Relaxed surfaces of GdBrCl (P63mc)

Miller indices refer to the conventional cell with roughly a = 3.8 Å, c = 13.5 Å. A slab's termination, or an adsorbate's site, needn't be the most stable one. Unless it was free, the lattice is the bulk crystal's, which may come from another functional.

A (10-10) slab (8 Br, 8 Cl and 8 Gd atoms, net moment 64 μB), relaxed in r2SCAN+rVV10:
24
Lattice="3.7955 0 0 0 13.3647 0 0 0 27.4324" pbc="T T F"
Br 0 11.902 7.594
Cl 0 8.347 7.799
Gd 1.898 10.061 8.711
Gd 1.898 3.182 8.921
Br 0 5.191 9.772
Cl 0 1.523 10.037
Cl 1.898 8.371 10.965
Br 1.898 11.963 10.951
Gd 0 10.078 12.026
Gd 0 3.372 12.118
Br 1.898 5.296 13.15
Cl 1.898 1.671 13.2
Cl 0 8.353 14.232
Br 0 11.978 14.283
Gd 1.898 10.054 15.314
Gd 1.898 3.395 15.406
Cl 0 1.689 16.467
Br 0 5.28 16.482
Cl 1.898 8.205 17.395
Br 1.898 11.874 17.661
Gd 0 9.864 18.511
Gd 0 3.379 18.721
Cl 1.898 1.664 19.633
Br 1.898 5.219 19.839

A (10-14) slab (20 Br, 20 Cl and 20 Gd atoms, net moment 157.1 μB), relaxed in r2SCAN+rVV10 with the first 24 atoms held:
60
Lattice="7.5911 0 0 0 18.748 0 0 0 27.2985" pbc="T T F"
Cl 1.898 9.915 11.595
Cl 5.693 9.915 11.595
Br 0 14.808 11.798
Br 3.796 14.808 11.798
Gd 0 2.535 12.02
Gd 3.796 2.535 12.02
Gd 0 11.909 12.02
Gd 3.796 11.909 12.02
Cl 0 18.52 12.376
Cl 3.796 18.52 12.376
Br 1.898 4.665 12.579
Br 5.693 4.665 12.579
Cl 0 7.61 13.938
Cl 3.796 7.61 13.938
Br 1.898 12.503 14.141
Br 5.693 12.503 14.141
Gd 1.898 0.229 14.363
Gd 5.693 0.229 14.363
Gd 1.898 9.603 14.363
Gd 5.693 9.603 14.363
Cl 1.898 16.215 14.72
Cl 5.693 16.215 14.72
Br 0 2.36 14.922
Br 3.796 2.36 14.922
Cl 0 4.178 7.772
Br 0 15.698 8.169
Br 3.796 15.699 8.169
Br 3.796 6.394 8.464
Cl 0 12.223 9.241
Cl 3.796 12.223 9.24
Gd 1.782 4.798 9.691
Gd 5.809 4.798 9.691
Gd 1.898 14.217 9.669
Gd 5.693 14.217 9.669
Cl 1.903 2.062 10.035
Cl 5.688 2.062 10.035
Br 0 6.963 10.14
Cl 1.903 5.298 16.082
Cl 5.688 5.298 16.082
Br 0 10.156 16.54
Br 3.795 10.177 16.538
Gd 0 7.242 16.687
Gd 3.795 7.267 16.685
Gd 0 16.661 16.709
Gd 3.796 16.677 16.697
Cl 0 13.887 16.872
Cl 3.796 13.896 16.88
Br 1.898 0.046 17.302
Br 5.693 0.046 17.302
Gd 2.001 4.732 18.725
Gd 5.589 4.732 18.724
Br 1.902 7.603 18.903
Br 5.689 7.604 18.903
Gd 1.922 14.214 18.869
Gd 5.669 14.214 18.869
Cl -0.001 2.957 19.137
Br 0 16.291 19.65
Br 3.796 16.281 19.652
Cl 0 12.717 20.097
Cl 3.795 4.596 20.725

A (10-13) slab (10 Br, 10 Cl and 10 Gd atoms, net moment 79.8 μB), relaxed in r2SCAN+rVV10 with the first 12 atoms held:
30
Lattice="3.7955 0 0 1.8978 16.6089 0 0 0 28.5559" pbc="T T F"
Gd 3.796 4.162 12.237
Br 1.898 6.35 12.49
Br 1.898 14.33 12.931
Cl 3.796 1.478 12.98
Cl 3.796 9.457 13.421
Gd 1.898 11.491 13.56
Gd 1.898 2.211 14.882
Br 3.796 4.399 15.135
Br 3.796 12.378 15.576
Cl 3.796 16.135 15.625
Cl 1.898 7.506 16.066
Gd 3.796 9.539 16.205
Cl 3.796 5.218 7.842
Cl 3.796 13.205 8.128
Gd 1.898 15.221 8.294
Gd 1.898 6.124 9.547
Br 3.796 8.253 9.681
Br 3.796 16.296 10.191
Cl 1.898 3.42 10.374
Cl 1.898 11.417 10.777
Gd 3.796 13.417 10.931
Gd 3.796 0.247 17.514
Br 1.898 2.398 17.824
Cl 1.898 14.12 18.062
Br 1.898 10.39 18.237
Cl 3.796 5.588 18.592
Gd 1.898 7.503 18.875
Gd 3.796 14.758 19.956
Br 3.796 0.272 20.507
Br 3.796 8.312 20.844
